Relaxed structures from a DFT study of interstitial O at the asymmetric 52.2° grain boundary (3 -4 0)/(2 -11 10) (Σ75) in bcc Mo

They can include metastable forms and reference structures, such as a clean host or a free molecule. Learned potentials proposed many of the starting structures, and made any amorphous part.

The boundary with its guest (Mo294O2), relaxed in r2SCAN:
296
Lattice="9.4523 0 0.0012 -3.1508 15.7539 0.0054 2.9761 -0.9481 31.4437" pbc="T T T"
Mo -1.575 7.877 0
Mo 1.575 7.875 0.003
Mo 0.026 5.67 0.306
Mo 3.178 5.673 0.298
Mo 6.326 5.67 0.3
Mo 1.612 3.462 0.605
Mo 4.763 3.463 0.608
Mo 7.912 3.462 0.616
Mo 3.17 1.248 0.928
Mo 0.012 1.25 0.93
Mo 6.313 1.252 0.932
Mo -1.593 14.806 1.268
Mo 1.555 14.81 1.285
Mo 4.703 14.811 1.277
Mo -0.041 12.623 1.594
Mo 3.105 12.619 1.603
Mo 6.257 12.621 1.592
Mo -1.621 10.403 1.895
Mo 1.535 10.407 1.908
Mo 4.682 10.411 1.908
Mo -0.002 8.181 2.201
Mo 3.149 8.183 2.216
Mo 6.287 8.177 2.206
Mo 1.612 5.974 2.522
Mo 4.761 5.99 2.522
Mo 7.916 5.981 2.522
Mo 0.056 3.79 2.8
Mo 3.209 3.798 2.79
Mo 6.363 3.807 2.799
Mo 1.616 1.557 3.087
Mo 4.773 1.564 3.108
Mo 7.909 1.555 3.121
Mo -0.037 15.096 3.523
Mo 3.099 15.111 3.538
Mo 6.254 15.108 3.497
Mo -1.655 12.943 3.801
Mo 1.495 12.974 3.841
Mo 4.645 12.968 3.818
Mo 3.069 10.729 4.09
Mo 6.214 10.747 4.075
Mo -0.081 10.755 4.064
Mo 1.591 8.461 4.389
Mo 4.703 8.493 4.426
Mo 7.84 8.475 4.355
Mo 0.058 6.249 4.766
Mo 3.225 6.284 4.758
Mo 6.374 6.267 4.78
Mo 1.703 4.088 5.011
Mo 4.86 4.123 5.006
Mo 8.006 4.112 5.028
Mo 0.138 1.878 5.175
Mo 3.28 1.866 5.157
Mo 6.413 1.901 5.202
Mo -1.728 15.397 5.73
Mo 4.521 15.374 5.874
Mo 2.917 13.245 6.123
Mo 6.106 13.312 6.106
Mo 1.383 15.391 6.052
Mo 1.402 11.025 6.211
Mo 4.56 11.107 6.219
Mo 7.671 11.076 6.23
Mo -0.225 13.256 6.166
Mo -0.099 8.792 6.336
Mo 6.258 8.741 6.488
Mo 3.158 8.824 6.588
Mo 3.417 4.183 7.133
Mo 1.704 6.499 7.058
Mo 4.972 6.561 7.137
Mo 8.223 1.928 7.231
Mo 8.102 6.608 7.224
Mo 1.997 1.865 7.256
Mo 5.137 2.169 7.33
Mo 0.27 4.199 7.264
Mo 6.627 4.436 7.294
O 3.233 5.909 8.275
Mo 1.123 8.859 8.419
Mo 7.9 9.519 8.455
Mo 5.284 10.22 8.481
Mo 2.7 11.082 8.475
Mo 0.024 11.743 8.52
Mo 6.856 12.45 8.529
Mo 4.262 13.274 8.509
Mo 1.559 13.965 8.612
Mo -1.081 14.739 8.626
Mo 5.749 15.461 8.743
Mo 6.242 0.355 8.981
Mo 3.542 1.074 9.228
Mo 0.802 1.996 9.431
Mo 7.653 2.77 9.474
Mo 5.04 3.407 9.602
Mo 2.388 4.16 9.593
Mo 9.231 4.975 9.691
Mo 6.624 5.661 9.773
Mo 4.151 6.348 10.063
Mo 1.466 7.061 10.179
Mo 8.335 7.784 10.234
Mo 5.714 8.489 10.297
Mo 3.139 9.28 10.436
Mo 0.509 10.08 10.613
Mo 7.335 10.781 10.664
Mo 4.717 11.519 10.703
Mo 2.087 12.277 10.776
Mo -0.567 13 10.833
Mo 6.265 13.734 10.889
Mo 3.635 14.46 10.992
Mo 0.975 15.155 11.129
Mo 1.473 0.137 11.261
Mo 8.279 0.87 11.371
Mo 5.647 1.598 11.491
Mo 2.998 2.344 11.616
Mo 9.83 3.099 11.747
Mo 7.212 3.832 11.836
Mo 4.581 4.566 11.93
Mo 1.959 5.281 12.053
Mo 8.798 6.018 12.173
Mo 6.222 6.763 12.296
Mo 3.6 7.502 12.396
Mo 0.975 8.24 12.506
Mo 7.803 8.986 12.612
Mo 5.202 9.719 12.704
Mo 2.6 10.47 12.807
Mo -0.038 11.22 12.909
Mo 6.781 11.958 12.99
Mo 4.16 12.68 13.074
Mo 1.523 13.409 13.172
Mo -1.116 14.145 13.27
Mo 5.695 14.867 13.372
Mo 6.211 -0.162 13.484
Mo 3.579 0.571 13.601
Mo 10.387 1.3 13.705
Mo 7.751 2.031 13.816
Mo 5.128 2.761 13.932
Mo 2.506 3.503 14.033
Mo 9.327 4.24 14.147
Mo 6.703 4.975 14.254
Mo 4.093 5.714 14.354
Mo 1.481 6.455 14.469
Mo 8.32 7.194 14.58
Mo 5.694 7.939 14.684
Mo 3.08 8.683 14.794
Mo 0.463 9.423 14.9
Mo 7.29 10.16 15
Mo 4.673 10.903 15.1
Mo 2.049 11.64 15.201
Mo -0.58 12.371 15.306
Mo 6.243 13.102 15.405
Mo 3.609 13.829 15.507
Mo 0.974 14.559 15.614
Mo 1.49 -0.468 15.722
Mo 8.307 0.259 15.83
Mo 5.673 0.988 15.937
Mo 3.038 1.716 16.038
Mo 9.861 2.446 16.137
Mo 7.232 3.178 16.242
Mo 4.609 3.914 16.343
Mo 1.992 4.657 16.444
Mo 8.819 5.395 16.544
Mo 6.202 6.135 16.65
Mo 3.587 6.879 16.76
Mo 0.962 7.623 16.863
Mo 7.801 8.363 16.974
Mo 5.189 9.103 17.09
Mo 2.579 9.842 17.189
Mo -0.045 10.578 17.297
Mo 6.776 11.314 17.41
Mo 4.154 12.057 17.512
Mo 1.531 12.786 17.628
Mo -1.106 13.518 17.738
Mo 5.703 14.246 17.843
Mo 3.07 14.98 17.96
Mo 3.587 -0.049 18.072
Mo 10.398 0.672 18.173
Mo 7.758 1.408 18.272
Mo 5.122 2.138 18.37
Mo 2.5 2.859 18.453
Mo 9.319 3.597 18.535
Mo 6.681 4.348 18.637
Mo 4.079 5.098 18.739
Mo 1.479 5.832 18.831
Mo 8.307 6.578 18.938
Mo 5.682 7.315 19.048
Mo 3.059 8.054 19.147
Mo 0.484 8.8 19.27
Mo 7.322 9.536 19.391
Mo 4.7 10.251 19.513
Mo 2.07 10.986 19.607
Mo -0.548 11.719 19.697
Mo 6.284 12.473 19.827
Mo 3.635 13.219 19.953
Mo 1.003 13.948 20.072
Mo 7.809 14.68 20.182
Mo 8.307 -0.337 20.315
Mo 5.647 0.357 20.452
Mo 3.017 1.083 20.555
Mo 9.849 1.818 20.611
Mo 7.194 2.54 20.668
Mo 4.565 3.298 20.741
Mo 1.947 4.037 20.78
Mo 8.772 4.737 20.831
Mo 6.142 5.538 21.008
Mo 3.568 6.329 21.146
Mo 0.947 7.034 21.209
Mo 7.815 7.757 21.265
Mo 5.13 8.469 21.381
Mo 2.658 9.157 21.67
Mo 0.051 9.842 21.753
Mo 4.242 11.41 21.842
Mo 6.894 10.657 21.85
Mo 1.629 12.047 21.969
Mo 8.48 12.822 22.013
Mo 5.74 13.744 22.215
Mo 3.039 14.463 22.463
Mo 3.532 -0.643 22.701
Mo 10.363 0.078 22.817
Mo 7.722 0.852 22.832
Mo 5.019 1.544 22.935
Mo 2.426 2.367 22.915
Mo 9.258 3.074 22.924
Mo 6.582 3.735 22.969
Mo 3.998 4.598 22.962
Mo 1.381 5.298 22.989
Mo 8.159 5.958 23.024
O 6.044 8.896 23.176
Mo 2.655 10.381 24.15
Mo 4.145 12.649 24.114
Mo 1.18 8.21 24.219
Mo 9.012 10.619 24.179
Mo 1.058 12.89 24.213
Mo 7.284 12.952 24.188
Mo 4.309 8.257 24.307
Mo 5.865 10.634 24.311
Mo 7.577 8.318 24.386
Mo 6.124 5.993 24.856
Mo 3.024 6.076 24.955
Mo 9.381 6.025 25.108
Mo 1.61 3.741 25.214
Mo 4.722 3.71 25.225
Mo 7.879 3.793 25.233
Mo 3.176 1.505 25.338
Mo 6.365 1.573 25.32
Mo 9.507 1.562 25.278
Mo 7.899 -0.574 25.392
Mo 4.761 -0.556 25.57
Mo 11.01 -0.579 25.713
Mo 2.868 12.917 26.242
Mo 9.144 12.939 26.268
Mo 6.002 12.952 26.287
Mo 1.275 10.705 26.416
Mo 4.422 10.694 26.438
Mo 7.579 10.73 26.432
Mo 6.056 8.533 26.685
Mo 2.908 8.55 26.664
Mo 9.223 8.569 26.678
Mo 4.579 6.324 27.017
Mo 1.442 6.342 27.089
Mo 7.69 6.357 27.055
Mo 3.068 4.07 27.369
Mo 6.213 4.089 27.353
Mo 9.363 4.062 27.38
Mo 4.637 1.85 27.626
Mo 7.787 1.844 27.602
Mo 10.937 1.874 27.642
Mo 3.028 -0.291 27.947
Mo 6.183 -0.293 27.906
Mo 9.319 -0.279 27.921
Mo 1.373 13.263 28.323
Mo 4.508 13.253 28.336
Mo 7.666 13.261 28.356
Mo 2.918 11.011 28.645
Mo 9.226 11.028 28.644
Mo 6.073 11.019 28.653
Mo 1.366 8.837 28.922
Mo 4.52 8.828 28.921
Mo 7.67 8.844 28.922
Mo 2.995 6.64 29.238
Mo 6.132 6.634 29.228
Mo 9.284 6.636 29.243
Mo 4.6 4.407 29.536
Mo 7.746 4.411 29.535
Mo 10.902 4.414 29.548
Mo 6.176 2.199 29.84
Mo 9.322 2.195 29.85
Mo 3.025 2.197 29.851
Mo 4.579 0.006 30.166
Mo 7.727 0.008 30.159
Mo 10.875 0.012 30.176
Mo 2.969 13.566 30.512
Mo 6.112 13.569 30.516
Mo 9.27 13.567 30.513
Mo 1.369 11.356 30.828
Mo 4.519 11.354 30.836
Mo 7.67 11.356 30.839
Mo 2.956 9.147 31.144
Mo 6.104 9.144 31.146
Mo 9.256 9.148 31.138
Mo 7.707 6.943 31.441
